Relaxed structures from a DFT study of gaseous SiMe2Cl; name: chlorodimethylsilicon

They can include metastable forms and fragments. An ion may have rearranged or come apart. Learned potentials proposed many of the starting structures.

The neutral form of SiMe2Cl (2 C, 1 Cl, 6 H and 1 Si atoms, doublet), relaxed in ωB97X-D3(BJ):
10
pbc="F F F"
Si -0.25 -0.56 -0.622
C -0.768 -0.719 1.17
H -1.618 -1.395 1.276
H 0.06 -1.102 1.773
H -1.057 0.264 1.557
C 1.163 0.648 -0.838
H 0.871 1.629 -0.447
H 1.427 0.762 -1.891
H 2.046 0.304 -0.292
Cl -1.874 0.169 -1.685

The cation of SiMe2Cl (2 C, 1 Cl, 6 H and 1 Si atoms, charge +1, singlet), relaxed in ωB97X-D3(BJ):
10
pbc="F F F"
Si -0.359 -0.006 -0.457
C -1.01 -0.495 1.169
H -1.388 -1.522 1.111
H -0.246 -0.428 1.945
H -1.86 0.145 1.427
C 1.356 0.499 -0.78
H 1.555 1.429 -0.234
H 1.545 0.654 -1.842
H 2.04 -0.258 -0.381
Cl -1.633 -0.018 -1.958

The anion of SiMe2Cl (2 C, 1 Cl, 6 H and 1 Si atoms, charge -1, singlet), relaxed in ωB97X-D3(BJ):
10
pbc="F F F"
Si -0.166 -0.871 -0.757
C -0.704 -0.688 1.093
H -1.578 -1.309 1.316
H 0.118 -1.029 1.737
H -0.942 0.351 1.354
C 1.092 0.6 -0.783
H 0.674 1.509 -0.333
H 1.41 0.833 -1.804
H 1.988 0.31 -0.215
Cl -1.892 0.294 -1.608
